Relaxed structures from a DFT study of the coincidence interface of Ir(111) with N-terminated TiN(111)

They can include metastable forms and reference structures, such as a clean host or a free molecule. Learned potentials proposed many of the starting structures, and made any amorphous part.

A slab (Ir61N52Ti39), relaxed in r2SCAN with the first 26 atoms held:
152
Lattice="10.8748 0 0 -5.4374 9.4178 0 0 0 28.4005" pbc="T T F"
Ti 4.599 0.247 21.178
Ti 7.527 0.972 21.178
Ti -0.42 1.696 21.178
Ti 2.508 2.421 21.178
Ti 5.435 3.145 21.178
Ti 8.363 3.87 21.178
Ti 0.416 4.594 21.178
Ti 3.344 5.318 21.178
Ti 6.272 6.043 21.178
Ti -1.675 6.767 21.178
Ti 1.253 7.492 21.178
Ti 4.181 8.216 21.178
Ti -3.766 8.941 21.178
N -0.002 0.006 22.4
N 2.926 0.73 22.4
N 5.854 1.455 22.4
N 8.781 2.179 22.4
N 0.834 2.904 22.4
N 3.762 3.628 22.4
N 6.69 4.353 22.4
N -1.257 5.077 22.4
N 1.671 5.801 22.4
N 4.599 6.526 22.4
N -3.348 7.25 22.4
N -0.42 7.975 22.4
N 2.508 8.699 22.4
Ir 1.358 1.657 6.714
Ir 4.081 1.667 6.717
Ir 6.783 1.669 6.739
Ir 9.517 1.652 6.732
Ir -0.003 4.001 6.723
Ir 2.717 4.009 6.721
Ir 5.43 4.027 6.723
Ir 8.144 4.024 6.736
Ir -1.338 6.362 6.704
Ir 1.365 6.357 6.739
Ir 6.822 6.38 6.73
Ir -2.697 8.729 6.72
Ir 0.01 8.729 6.72
Ir 2.719 8.733 6.744
Ir 5.452 8.739 6.737
Ir 4.088 6.364 6.752
Ir -0.006 0.897 8.904
Ir 2.719 0.877 8.897
Ir 5.421 0.869 8.907
Ir 8.142 0.88 8.898
Ir -1.372 3.237 8.903
Ir 1.359 3.228 8.905
Ir 4.079 3.232 8.902
Ir 6.791 3.243 8.909
Ir -2.692 5.59 8.89
Ir 0.019 5.565 8.892
Ir 2.738 5.576 8.906
Ir 5.466 5.603 8.904
Ir -1.346 7.927 8.89
Ir 1.369 7.932 8.898
Ir 4.091 7.945 8.888
Ir -4.057 7.957 8.897
Ir 1.356 0.129 11.099
Ir 4.072 0.056 11.09
Ir 6.768 0.091 11.103
Ir 9.498 0.107 11.098
Ir 2.709 2.427 11.112
Ir -0.061 2.474 11.112
Ir 5.419 2.465 11.108
Ir 8.113 2.459 11.112
Ir -1.35 4.791 11.089
Ir 1.4 4.763 11.109
Ir 4.143 4.82 11.106
Ir 6.853 4.842 11.094
Ir 0.026 7.084 11.107
Ir 2.749 7.144 11.106
Ir -2.662 7.157 11.098
Ir 5.497 7.206 11.11
Ir 3.724 1.296 13.316
Ir 6.484 1.594 13.302
Ir 9.303 1.697 13.26
Ir 1.165 2.002 13.308
Ir 3.039 3.913 13.292
Ir 5.769 4.183 13.283
Ir -1.273 6.091 13.269
Ir 1.483 6.228 13.262
Ir 4.225 6.419 13.268
Ir 6.966 6.644 13.302
Ir -0.064 8.538 13.253
Ir 2.654 8.723 13.264
Ir 5.436 8.915 13.26
N -1.26 5.092 15.019
N 2.984 0.736 15.09
N 8.839 2.162 15.126
N 0.836 2.855 15.082
N 6.62 4.322 15.094
N -3.374 7.282 15.121
N 5.9 1.458 15.2
N 3.712 3.635 15.157
N 1.632 5.834 15.194
N 4.534 6.495 15.229
N -0.437 8.045 15.152
N 2.529 8.707 15.25
N 5.435 9.378 15.193
Ti -2.971 5.54 15.937
Ti 7.161 2.667 16.04
Ti -0.808 3.425 16.01
Ti -0.059 6.329 16.036
Ti 9.242 0.494 16.141
Ti 1.285 1.197 16.084
Ti 4.189 1.928 16.116
Ti 2.052 4.107 16.072
Ti 4.972 4.793 16.134
Ti 2.888 7.008 16.138
Ti 5.825 7.691 16.084
Ti -2.132 8.479 16.118
Ti 0.844 9.196 16.132
N 4.6 0.257 17.441
N -0.411 1.699 17.428
N 2.5 2.418 17.429
N 5.428 3.152 17.437
N 8.358 3.883 17.383
N 0.399 4.584 17.403
N 6.273 6.038 17.42
N -1.678 6.765 17.393
N -3.76 8.941 17.425
N 7.536 0.984 17.452
N 3.325 5.313 17.457
N 1.237 7.495 17.455
N 4.182 8.213 17.468
Ti 2.935 0.733 18.642
Ti 5.854 1.483 18.632
Ti 8.788 2.182 18.633
Ti 0.818 2.887 18.62
Ti 3.737 3.632 18.645
Ti 6.692 4.36 18.613
Ti -1.268 5.084 18.592
Ti 1.65 5.793 18.634
Ti -3.338 7.242 18.615
Ti -0.416 7.989 18.642
Ti -5.414 9.412 18.636
Ti 4.592 6.527 18.656
Ti 2.511 8.71 18.664
N 9.197 0.497 19.801
N 1.251 1.215 19.8
N 4.178 1.939 19.804
N 7.114 2.671 19.793
N -0.845 3.392 19.785
N 2.081 4.111 19.799
N 5.018 4.836 19.797
N -2.93 5.558 19.784
N -0.013 6.282 19.79
N 2.922 7.009 19.804
N 5.855 7.728 19.8
N -2.097 8.454 19.796
N 0.833 9.181 19.804

A slab (Ir62N52Ti39), relaxed in r2SCAN with the first 26 atoms held:
153
Lattice="10.8748 0 0 -5.4374 9.4178 0 0 0 28.4005" pbc="T T F"
Ti 4.599 0.247 21.178
Ti 7.527 0.972 21.178
Ti -0.42 1.696 21.178
Ti 2.508 2.421 21.178
Ti 5.435 3.145 21.178
Ti 8.363 3.87 21.178
Ti 0.416 4.594 21.178
Ti 3.344 5.318 21.178
Ti 6.272 6.043 21.178
Ti -1.675 6.767 21.178
Ti 1.253 7.492 21.178
Ti 4.181 8.216 21.178
Ti -3.766 8.941 21.178
N -0.002 0.006 22.4
N 2.926 0.73 22.4
N 5.854 1.455 22.4
N 8.781 2.179 22.4
N 0.834 2.904 22.4
N 3.762 3.628 22.4
N 6.69 4.353 22.4
N -1.257 5.077 22.4
N 1.671 5.801 22.4
N 4.599 6.526 22.4
N -3.348 7.25 22.4
N -0.42 7.975 22.4
N 2.508 8.699 22.4
Ir -0.822 1.448 6.728
Ir 1.89 1.455 6.711
Ir 4.608 1.466 6.713
Ir 7.317 1.467 6.733
Ir -2.176 3.825 6.733
Ir 0.544 3.812 6.709
Ir 3.253 3.815 6.715
Ir 5.972 3.827 6.715
Ir -3.534 6.168 6.709
Ir -0.819 6.175 6.709
Ir 1.884 6.176 6.734
Ir 4.621 6.174 6.732
Ir -4.9 8.524 6.715
Ir -2.182 8.524 6.717
Ir 0.526 8.537 6.719
Ir 3.241 8.538 6.741
Ir 0.535 0.669 8.894
Ir 3.254 0.669 8.896
Ir 5.959 0.685 8.901
Ir 8.681 0.69 8.897
Ir -0.822 3.028 8.882
Ir 1.902 3.02 8.885
Ir 4.618 3.04 8.888
Ir 7.335 3.045 8.897
Ir -2.175 5.385 8.895
Ir 0.535 5.37 8.886
Ir 3.249 5.387 8.884
Ir 5.976 5.4 8.884
Ir -3.539 7.742 8.893
Ir -0.832 7.737 8.898
Ir 1.878 7.747 8.902
Ir 4.602 7.745 8.896
Ir 0.55 2.201 11.097
Ir 3.28 2.225 11.099
Ir 5.995 2.289 11.103
Ir 8.687 2.271 11.09
Ir -0.817 4.558 11.094
Ir 1.902 4.569 11.095
Ir 4.631 4.634 11.093
Ir 7.359 4.646 11.099
Ir -2.163 6.949 11.107
Ir 0.511 6.922 11.102
Ir 3.22 6.963 11.103
Ir 5.973 6.978 11.098
Ir -3.538 9.286 11.098
Ir -0.842 9.301 11.102
Ir 1.84 9.325 11.111
Ir 4.569 9.316 11.092
Ir 9.965 1.525 13.25
Ir 2.077 1.289 13.288
Ir 4.77 1.494 13.29
Ir 7.407 1.688 13.288
Ir 0.65 3.632 13.287
Ir 3.355 3.794 13.266
Ir 6.074 3.974 13.256
Ir -0.868 5.932 13.275
Ir 1.844 6.079 13.268
Ir 4.596 6.255 13.265
Ir -3.506 6.414 13.277
Ir 0.294 8.381 13.272
Ir 3.064 8.548 13.284
Ir 5.839 8.634 13.28
N 8.782 2.121 14.974
N 2.89 0.727 15.071
N 5.828 1.429 15.069
N 6.66 4.298 15.15
N -1.253 5.132 15.082
N -3.319 7.221 15.111
N -0.431 8.024 15.105
N -5.375 9.361 15.148
N 0.843 2.982 15.193
N 3.712 3.633 15.225
N 1.685 5.853 15.238
N 4.608 6.482 15.239
N 2.56 8.671 15.207
Ti 7.117 2.607 16.039
Ti -0.875 3.431 15.968
Ti 9.272 0.467 16.055
Ti 1.275 1.246 16.096
Ti 4.166 1.916 16.108
Ti 2.07 4.162 16.138
Ti 5.015 4.781 16.117
Ti -2.953 5.533 16.051
Ti -0.026 6.335 16.1
Ti 2.964 7.011 16.149
Ti 5.899 7.694 16.111
Ti -2.105 8.474 16.105
Ti 0.853 9.156 16.102
N 4.591 0.251 17.41
N 7.527 0.975 17.405
N -0.429 1.688 17.393
N 2.503 2.415 17.439
N 5.44 3.129 17.425
N 8.375 3.858 17.384
N 0.4 4.605 17.438
N 6.285 6.029 17.44
N -1.67 6.771 17.413
N 1.249 7.501 17.45
N -3.761 8.933 17.421
N 3.345 5.315 17.481
N 4.194 8.211 17.454
Ti 2.918 0.72 18.635
Ti 5.841 1.462 18.622
Ti 8.782 2.173 18.599
Ti 0.812 2.893 18.627
Ti 6.694 4.341 18.632
Ti -1.253 5.074 18.61
Ti -3.326 7.238 18.632
Ti -0.424 7.996 18.632
Ti 2.504 8.719 18.643
Ti -5.432 9.407 18.627
Ti 3.742 3.618 18.652
Ti 1.659 5.82 18.658
Ti 4.61 6.519 18.658
N 9.2 0.493 19.792
N 1.248 1.215 19.796
N 4.183 1.935 19.8
N 7.115 2.66 19.787
N -0.843 3.383 19.785
N 2.084 4.108 19.801
N 5.025 4.829 19.801
N -2.928 5.551 19.792
N -0.008 6.281 19.798
N 2.926 7.009 19.806
N 5.857 7.733 19.803
N -2.094 8.455 19.804
N 0.837 9.184 19.799

A slab (Ir63N52Ti39), relaxed in r2SCAN with the first 26 atoms held:
154
Lattice="10.8748 0 0 -5.4374 9.4178 0 0 0 28.4005" pbc="T T F"
Ti 4.606 0.247 21.178
Ti 7.534 0.971 21.178
Ti -0.413 1.696 21.178
Ti 2.515 2.42 21.178
Ti 5.443 3.145 21.178
Ti 8.37 3.869 21.178
Ti 0.423 4.594 21.178
Ti 3.351 5.318 21.178
Ti 6.279 6.043 21.178
Ti -1.668 6.767 21.178
Ti 1.26 7.491 21.178
Ti 4.188 8.216 21.178
Ti -3.759 8.94 21.178
N 0.005 0.005 22.4
N 2.933 0.73 22.4
N 5.861 1.454 22.4
N 8.789 2.179 22.4
N 0.842 2.903 22.4
N 3.77 3.628 22.4
N 6.697 4.352 22.4
N -1.25 5.077 22.4
N 1.678 5.801 22.4
N 4.606 6.526 22.4
N -3.341 7.25 22.4
N -0.413 7.974 22.4
N 2.515 8.699 22.4
Ir -0.941 2.248 6.681
Ir 1.78 2.232 6.682
Ir 4.5 2.236 6.684
Ir 7.218 2.242 6.684
Ir -2.3 4.599 6.682
Ir 0.423 4.594 6.683
Ir 3.137 4.585 6.681
Ir 5.861 4.587 6.691
Ir -3.643 6.947 6.705
Ir -0.926 6.948 6.681
Ir 1.79 6.949 6.682
Ir 4.494 6.939 6.705
Ir -5.019 9.314 6.705
Ir -2.289 9.306 6.691
Ir 0.427 9.303 6.684
Ir 3.137 9.306 6.691
Ir 0.412 1.464 8.859
Ir 3.13 1.462 8.865
Ir 5.861 1.454 8.856
Ir 8.578 1.456 8.862
Ir -0.931 3.818 8.861
Ir 1.772 3.809 8.861
Ir 4.501 3.807 8.862
Ir 7.232 3.815 8.865
Ir 3.14 6.149 8.859
Ir -2.281 6.169 8.859
Ir 0.429 6.154 8.861
Ir 5.864 6.163 8.859
Ir -3.656 8.52 8.859
Ir -0.934 8.519 8.862
Ir 1.782 8.504 8.865
Ir 4.5 8.515 8.859
Ir 4.488 0.675 11.037
Ir 7.222 0.655 11.037
Ir 5.873 3.033 11.037
Ir 1.741 0.684 11.072
Ir 9.92 0.662 11.063
Ir 0.389 3.034 11.079
Ir 3.12 3.002 11.079
Ir 8.572 3.055 11.079
Ir 1.791 5.343 11.079
Ir -0.91 5.403 11.079
Ir 4.517 5.366 11.063
Ir 7.254 5.407 11.072
Ir 0.454 7.725 11.079
Ir 3.15 7.689 11.072
Ir 5.861 7.733 11.078
Ir -2.292 7.753 11.063
Ir 4.511 2.218 13.222
Ir 7.197 2.242 13.222
Ir 0.437 9.321 13.222
Ir -1.088 2.198 13.271
Ir 1.618 2.329 13.258
Ir 3.254 4.482 13.271
Ir 5.988 4.591 13.259
Ir -2.135 4.691 13.258
Ir 1.787 6.76 13.258
Ir 4.526 6.874 13.251
Ir -3.602 7.006 13.251
Ir -0.895 7.101 13.271
Ir 3.076 9.194 13.259
Ir -5.09 9.319 13.251
Ir -2.356 9.414 13.259
N 5.861 1.454 14.951
N 8.828 2.166 15.115
N 0.926 2.872 15.096
N 3.761 3.668 15.115
N -1.319 5.02 15.096
N 1.663 5.889 15.096
N -0.444 7.947 15.115
N 2.982 0.673 15.164
N 6.623 4.339 15.164
N 4.582 6.587 15.227
N -3.382 7.198 15.227
N 2.54 8.77 15.164
N -5.366 9.414 15.227
Ti -0.77 3.354 16.007
Ti 2.094 4.18 16.007
Ti -0.054 6.247 16.007
Ti 9.253 0.498 16.105
Ti 1.347 1.216 16.1
Ti 4.212 1.956 16.113
Ti 7.12 2.631 16.113
Ti 4.993 4.87 16.105
Ti -2.964 5.483 16.1
Ti 2.887 7.082 16.1
Ti 5.861 7.733 16.142
Ti -2.101 8.412 16.105
Ti 0.813 9.194 16.113
N 4.612 0.248 17.413
N 7.53 0.976 17.413
N -0.402 1.705 17.431
N 2.526 2.417 17.416
N 5.44 3.139 17.413
N 8.362 3.861 17.416
N 0.423 4.594 17.386
N 3.338 5.323 17.431
N -1.666 6.753 17.431
N 1.257 7.503 17.416
N 6.269 6.036 17.465
N 4.187 8.228 17.465
N -3.748 8.935 17.465
Ti 2.96 0.71 18.636
Ti 5.861 1.454 18.632
Ti 8.779 2.199 18.619
Ti 0.85 2.902 18.615
Ti 3.757 3.609 18.619
Ti 6.666 4.338 18.636
Ti -1.255 5.07 18.615
Ti 1.675 5.809 18.615
Ti -0.391 7.973 18.619
Ti 2.519 8.733 18.636
Ti 0.013 0.018 18.654
Ti 4.591 6.526 18.654
Ti -3.334 7.237 18.654
N 9.209 0.492 19.802
N 1.261 1.221 19.797
N 4.187 1.94 19.799
N 7.118 2.661 19.799
N -0.825 3.389 19.786
N 2.091 4.115 19.786
N 5.02 4.835 19.802
N -2.916 5.555 19.797
N 0.004 6.277 19.786
N 2.926 7.005 19.797
N 5.861 7.733 19.806
N -2.084 8.454 19.802
N 0.84 9.18 19.799

A slab (Ir64N52Ti39), relaxed in r2SCAN with the first 26 atoms held:
155
Lattice="10.8748 0 0 -5.4374 9.4178 0 0 0 28.4005" pbc="T T F"
Ti 4.598 0.247 21.178
Ti 7.526 0.971 21.178
Ti -0.421 1.696 21.178
Ti 2.506 2.42 21.178
Ti 5.434 3.145 21.178
Ti 8.362 3.869 21.178
Ti 0.415 4.594 21.178
Ti 3.343 5.318 21.178
Ti 6.271 6.043 21.178
Ti -1.676 6.767 21.178
Ti 1.252 7.491 21.178
Ti 4.18 8.216 21.178
Ti -3.767 8.94 21.178
N -0.003 0.005 22.4
N 2.925 0.73 22.4
N 5.853 1.454 22.4
N 8.78 2.179 22.4
N 0.833 2.903 22.4
N 3.761 3.628 22.4
N 6.689 4.352 22.4
N -1.258 5.077 22.4
N 1.67 5.801 22.4
N 4.598 6.525 22.4
N -3.349 7.25 22.4
N -0.421 7.974 22.4
N 2.506 8.699 22.4
Ir 6.996 1.52 6.648
Ir 9.721 1.508 6.648
Ir 0.205 3.86 6.648
Ir 5.638 3.873 6.648
Ir 8.362 3.869 6.638
Ir -1.147 6.227 6.648
Ir 1.566 6.222 6.649
Ir 4.285 6.225 6.649
Ir 7.011 6.227 6.648
Ir 2.923 8.578 6.649
Ir 1.565 1.511 6.651
Ir 4.281 1.517 6.651
Ir 2.922 3.867 6.655
Ir -2.509 8.58 6.651
Ir 0.205 8.582 6.655
Ir 5.647 8.577 6.655
Ir 0.197 0.73 8.831
Ir 2.925 0.73 8.823
Ir 5.64 0.73 8.832
Ir 8.354 0.73 8.822
Ir -1.155 3.08 8.812
Ir 1.567 3.081 8.832
Ir 4.289 3.092 8.831
Ir 7 3.088 8.812
Ir -2.508 5.439 8.812
Ir 0.211 5.431 8.822
Ir 2.927 5.442 8.82
Ir 5.648 5.446 8.822
Ir -3.87 7.796 8.832
Ir -1.149 7.785 8.831
Ir 1.568 7.79 8.82
Ir 4.28 7.793 8.82
Ir 0.202 2.268 11.038
Ir 2.935 2.31 11.011
Ir 5.618 2.318 11.038
Ir 8.32 2.284 11.001
Ir -1.119 4.626 11.001
Ir 1.588 4.64 11.039
Ir 4.304 4.685 11.042
Ir 7.01 4.698 11.001
Ir -2.484 7.021 11.038
Ir 0.223 6.976 11.042
Ir 5.644 7.035 11.039
Ir -1.149 9.349 11.011
Ir 1.542 9.35 11.039
Ir -3.886 9.366 11.011
Ir 4.247 9.364 11.042
Ir 2.925 7.008 11.052
Ir 8.362 3.869 13.088
Ir 1.586 1.5 13.191
Ir 4.261 1.504 13.191
Ir 9.55 1.549 13.242
Ir 3.048 3.858 13.242
Ir 5.759 4.001 13.242
Ir -1.097 6.058 13.242
Ir 1.594 6.155 13.232
Ir 4.329 6.283 13.232
Ir 0.135 8.477 13.242
Ir -2.511 8.603 13.191
Ir 2.851 8.588 13.232
Ir 5.591 8.69 13.242
Ir 6.858 1.525 13.264
Ir 0.269 3.739 13.264
Ir 7.084 6.344 13.264
N 2.925 0.73 14.954
N 5.897 1.45 15.105
N 8.89 2.13 15.14
N 0.815 2.944 15.105
N 6.592 4.282 15.14
N -1.27 5.195 15.14
N -3.375 7.214 15.105
N 3.677 3.61 15.156
N 1.641 5.868 15.215
N 4.554 6.467 15.215
N -0.395 8.056 15.156
N 2.579 8.69 15.215
N -5.383 9.359 15.156
Ti 7.164 2.615 16.038
Ti -0.828 3.459 16.038
Ti -3 5.533 16.038
Ti 9.295 0.475 16.103
Ti 1.278 1.233 16.103
Ti 4.183 1.904 16.103
Ti 2.051 4.149 16.089
Ti 4.956 4.759 16.103
Ti -0.039 6.374 16.103
Ti 2.925 7.008 16.133
Ti 5.838 7.681 16.089
Ti -2.125 8.47 16.103
Ti 0.886 9.194 16.089
N 4.593 0.253 17.409
N 7.534 0.976 17.433
N -0.403 1.693 17.422
N 2.503 2.413 17.409
N 5.423 3.13 17.422
N 8.362 3.869 17.395
N 0.407 4.599 17.433
N 6.27 6.033 17.433
N -1.683 6.784 17.422
N -3.76 8.941 17.409
N 3.331 5.31 17.46
N 1.251 7.506 17.46
N 4.192 8.209 17.46
Ti 2.925 0.73 18.628
Ti 5.839 1.471 18.62
Ti 8.79 2.179 18.62
Ti 0.826 2.884 18.62
Ti 3.731 3.612 18.634
Ti 6.684 4.344 18.62
Ti -1.263 5.085 18.62
Ti -3.328 7.253 18.62
Ti -0.42 8.008 18.634
Ti -5.412 9.405 18.634
Ti 1.655 5.799 18.654
Ti 4.607 6.514 18.654
Ti 2.512 8.713 18.654
N 9.201 0.495 19.797
N 1.253 1.215 19.798
N 4.181 1.936 19.798
N 7.112 2.663 19.788
N -0.843 3.39 19.788
N 2.085 4.111 19.802
N 5.021 4.83 19.797
N -2.932 5.555 19.788
N -0.01 6.283 19.797
N 2.925 7.008 19.804
N 5.853 7.73 19.802
N -2.096 8.457 19.798
N 0.836 9.184 19.802

A slab (Ir62N52Ti39), relaxed in r2SCAN with the first 26 atoms held:
153
Lattice="10.8748 0 0 -5.4374 9.4178 0 0 0 28.4005" pbc="T T F"
Ti 4.601 0.241 21.178
Ti 7.529 0.966 21.178
Ti -0.418 1.69 21.178
Ti 2.51 2.415 21.178
Ti 5.437 3.139 21.178
Ti 8.365 3.864 21.178
Ti 0.418 4.588 21.178
Ti 3.346 5.313 21.178
Ti 6.274 6.037 21.178
Ti -1.673 6.762 21.178
Ti 1.255 7.486 21.178
Ti 4.183 8.21 21.178
Ti -3.764 8.935 21.178
N 0 0 22.4
N 2.928 0.724 22.4
N 5.856 1.449 22.4
N 8.783 2.173 22.4
N 0.837 2.898 22.4
N 3.764 3.622 22.4
N 6.692 4.347 22.4
N -1.255 5.071 22.4
N 1.673 5.796 22.4
N 4.601 6.52 22.4
N -3.346 7.245 22.4
N -0.418 7.969 22.4
N 2.51 8.693 22.4
Ir 1.705 0.448 6.703
Ir 4.419 0.449 6.707
Ir 7.152 0.429 6.699
Ir 9.868 0.438 6.691
Ir 0.359 2.793 6.711
Ir 3.096 2.805 6.715
Ir 5.81 2.788 6.687
Ir 8.526 2.791 6.69
Ir -0.999 5.15 6.697
Ir 1.731 5.16 6.712
Ir 4.453 5.153 6.703
Ir 7.163 5.152 6.693
Ir -2.378 7.507 6.713
Ir 0.36 7.494 6.708
Ir 3.078 7.496 6.692
Ir 5.792 7.507 6.696
Ir -0.986 2.007 8.87
Ir 1.73 2.028 8.879
Ir 4.459 2.018 8.866
Ir 7.178 1.998 8.864
Ir -2.351 4.36 8.861
Ir 0.365 4.374 8.864
Ir 3.097 4.379 8.885
Ir 5.809 4.355 8.871
Ir -3.742 6.711 8.884
Ir -1.016 6.72 8.866
Ir 1.712 6.733 8.879
Ir 4.431 6.716 8.883
Ir -5.092 9.074 8.88
Ir -2.379 9.081 8.871
Ir 0.352 9.077 8.861
Ir 3.075 9.071 8.875
Ir 5.831 1.206 11.049
Ir 0.398 1.242 11.083
Ir 8.557 1.19 11.079
Ir 3.102 1.28 11.053
Ir 7.185 3.525 11.079
Ir -0.974 3.572 11.082
Ir 1.764 3.633 11.093
Ir 4.485 3.597 11.082
Ir -2.394 5.932 11.082
Ir 5.783 5.901 11.077
Ir 0.337 5.954 11.08
Ir 3.066 5.964 11.098
Ir -3.759 8.292 11.076
Ir -1.057 8.291 11.054
Ir 1.676 8.303 11.074
Ir 4.415 8.265 11.101
Ir 4.482 0.474 13.157
Ir 8.633 2.659 13.241
Ir 7.104 4.978 13.243
Ir 10.127 0.349 13.284
Ir 1.915 0.597 13.278
Ir 5.987 2.531 13.26
Ir 0.475 2.845 13.255
Ir 3.239 3.021 13.281
Ir -1.069 5.142 13.252
Ir 1.687 5.316 13.252
Ir 5.43 7.138 13.309
Ir -2.674 7.457 13.295
Ir 0.149 7.553 13.253
Ir 2.861 7.807 13.288
N 5.852 1.461 15.032
N 10.821 0.014 15.149
N 2.846 0.682 15.122
N 3.752 3.641 15.115
N 6.676 4.416 15.128
N 4.675 6.536 15.074
N 2.526 8.646 15.073
N 8.745 2.209 15.182
N 0.78 2.872 15.224
N -1.228 5.082 15.239
N 1.699 5.742 15.193
N -3.288 7.258 15.186
N -0.341 7.917 15.178
Ti 4.143 1.914 15.977
Ti 7.059 2.704 16.036
Ti 0.901 9.183 16.026
Ti 9.174 0.489 16.075
Ti 1.206 1.171 16.137
Ti -0.871 3.379 16.125
Ti 2.081 4.055 16.084
Ti 4.993 4.856 16.105
Ti -2.916 5.568 16.124
Ti 0.061 6.257 16.129
Ti 2.981 6.984 16.079
Ti 5.876 7.725 16.11
Ti -2.03 8.435 16.075
N 4.598 0.255 17.39
N 7.516 0.953 17.404
N 2.514 2.413 17.422
N 5.437 3.137 17.393
N 8.35 3.866 17.444
N 3.361 5.313 17.421
N 6.281 6.048 17.433
N 1.276 7.487 17.431
N 4.181 8.207 17.426
N -3.769 8.939 17.44
N -0.434 1.686 17.452
N 0.424 4.583 17.469
N -1.661 6.768 17.455
Ti 10.855 0.001 18.644
Ti 2.929 0.733 18.62
Ti 5.847 1.451 18.594
Ti 8.765 2.167 18.632
Ti 3.779 3.62 18.618
Ti 6.699 4.356 18.637
Ti 1.703 5.79 18.635
Ti 4.616 6.521 18.636
Ti -3.349 7.268 18.636
Ti -0.411 7.976 18.634
Ti 2.504 8.679 18.625
Ti 0.832 2.901 18.656
Ti -1.249 5.085 18.661
N 9.196 0.483 19.8
N 1.257 1.207 19.799
N 4.186 1.931 19.785
N 7.103 2.655 19.79
N -0.838 3.38 19.803
N 2.095 4.101 19.8
N 5.019 4.826 19.796
N -2.928 5.552 19.802
N 0.001 6.284 19.801
N 2.93 7.004 19.799
N 5.856 7.728 19.805
N -2.083 8.458 19.796
N 0.836 9.18 19.787

A slab (Ir64N52Ti39), relaxed in r2SCAN with the first 26 atoms held:
155
Lattice="10.8748 0 0 -5.4374 9.4178 0 0 0 28.4005" pbc="T T F"
Ti 4.592 0.248 21.178
Ti 7.52 0.973 21.178
Ti -0.427 1.697 21.178
Ti 2.5 2.422 21.178
Ti 5.428 3.146 21.178
Ti 8.356 3.87 21.178
Ti 0.409 4.595 21.178
Ti 3.337 5.319 21.178
Ti 6.265 6.044 21.178
Ti -1.682 6.768 21.178
Ti 1.246 7.493 21.178
Ti 4.174 8.217 21.178
Ti -3.773 8.942 21.178
N 10.866 0.007 22.4
N 2.919 0.731 22.4
N 5.847 1.456 22.4
N 8.774 2.18 22.4
N 0.827 2.905 22.4
N 3.755 3.629 22.4
N 6.683 4.353 22.4
N -1.264 5.078 22.4
N 1.664 5.802 22.4
N 4.592 6.527 22.4
N -3.355 7.251 22.4
N -0.427 7.976 22.4
N 2.5 8.7 22.4
Ir 0.416 1.459 6.668
Ir 3.127 1.46 6.672
Ir 5.847 1.456 6.669
Ir 8.571 1.456 6.67
Ir -0.947 3.809 6.669
Ir 1.768 3.813 6.669
Ir 4.484 3.815 6.67
Ir 7.21 3.808 6.672
Ir -2.31 6.157 6.668
Ir 0.407 6.163 6.669
Ir 3.122 6.169 6.668
Ir 5.843 6.163 6.668
Ir -3.665 8.517 6.668
Ir -0.953 8.513 6.67
Ir 1.765 8.516 6.672
Ir 4.487 8.523 6.668
Ir 1.772 0.665 8.848
Ir 4.489 0.667 8.836
Ir 7.208 0.674 8.836
Ir 9.933 0.672 8.838
Ir 0.411 3.023 8.847
Ir 3.126 3.023 8.848
Ir 5.843 3.026 8.836
Ir 8.564 3.027 8.848
Ir -0.953 5.379 8.847
Ir 1.769 5.382 8.847
Ir 4.482 5.386 8.838
Ir 7.199 5.38 8.848
Ir -2.312 7.727 8.838
Ir 0.412 7.734 8.848
Ir 3.131 7.74 8.848
Ir 5.847 7.734 8.843
Ir 0.409 4.595 11.027
Ir 5.806 4.585 11.042
Ir -3.672 6.912 11.042
Ir 4.456 6.971 11.042
Ir -4.994 9.32 11.042
Ir -2.281 9.274 11.042
Ir 3.139 9.344 11.042
Ir 1.778 2.223 11.052
Ir 4.485 2.226 11.057
Ir 7.195 2.25 11.057
Ir -0.948 2.268 11.053
Ir -2.33 4.595 11.052
Ir 3.102 4.583 11.053
Ir -0.927 6.933 11.053
Ir 1.779 6.967 11.052
Ir 0.422 9.309 11.057
Ir 3.139 1.342 13.243
Ir 5.847 1.456 13.24
Ir 7.102 3.857 13.243
Ir 5.72 6.177 13.218
Ir -3.617 8.403 13.218
Ir 1.861 8.585 13.243
Ir 4.561 8.622 13.218
Ir 0.471 1.405 13.271
Ir 8.588 1.573 13.251
Ir 1.699 3.723 13.252
Ir 4.374 3.772 13.251
Ir -0.991 3.914 13.252
Ir -2.384 6.136 13.271
Ir 0.519 6.148 13.252
Ir 3.14 6.243 13.271
Ir -0.86 8.44 13.251
N 0.858 2.911 15.035
N -1.274 5.048 15.035
N 1.643 5.826 15.035
N 10.795 0.048 15.062
N 4.592 6.444 15.062
N -3.284 7.292 15.062
N 2.917 0.845 15.191
N 5.847 1.456 15.235
N 8.77 2.11 15.187
N 3.818 3.66 15.187
N 6.783 4.298 15.191
N -0.486 8.015 15.187
N 2.403 8.641 15.191
Ti 5.847 7.734 15.946
Ti 9.13 0.417 16.077
Ti 1.199 1.257 16.116
Ti 4.183 1.987 16.122
Ti 7.138 2.63 16.122
Ti -0.852 3.383 16.099
Ti 2.089 4.108 16.099
Ti 5.104 4.819 16.077
Ti -2.877 5.58 16.116
Ti -0.01 6.293 16.099
Ti 2.905 6.948 16.116
Ti -2.132 8.549 16.077
Ti 0.781 9.167 16.122
N -0.425 1.705 17.416
N 2.492 2.434 17.432
N 8.371 3.871 17.432
N 0.409 4.595 17.398
N 3.329 5.318 17.416
N 6.271 6.054 17.389
N -1.677 6.762 17.416
N 1.239 7.48 17.432
N 4.179 8.206 17.389
N -3.786 8.942 17.389
N 4.582 0.256 17.464
N 7.518 0.96 17.464
N 5.44 3.151 17.464
Ti 2.917 0.745 18.646
Ti 8.808 2.17 18.633
Ti 0.837 2.918 18.629
Ti 3.747 3.663 18.633
Ti 6.696 4.348 18.646
Ti -1.257 5.063 18.629
Ti 1.648 5.804 18.629
Ti 4.596 6.536 18.601
Ti -3.365 7.251 18.601
Ti -0.453 7.952 18.633
Ti 2.49 8.692 18.646
Ti 5.434 9.416 18.601
Ti 5.847 1.456 18.663
N 9.193 0.482 19.794
N 1.241 1.211 19.792
N 4.169 1.936 19.804
N 7.101 2.668 19.804
N -0.845 3.387 19.803
N 2.082 4.113 19.803
N 5.017 4.841 19.794
N -2.937 5.566 19.792
N -0.01 6.285 19.803
N 2.924 7.007 19.792
N 5.847 7.734 19.78
N -2.107 8.462 19.794
N 0.832 9.181 19.804
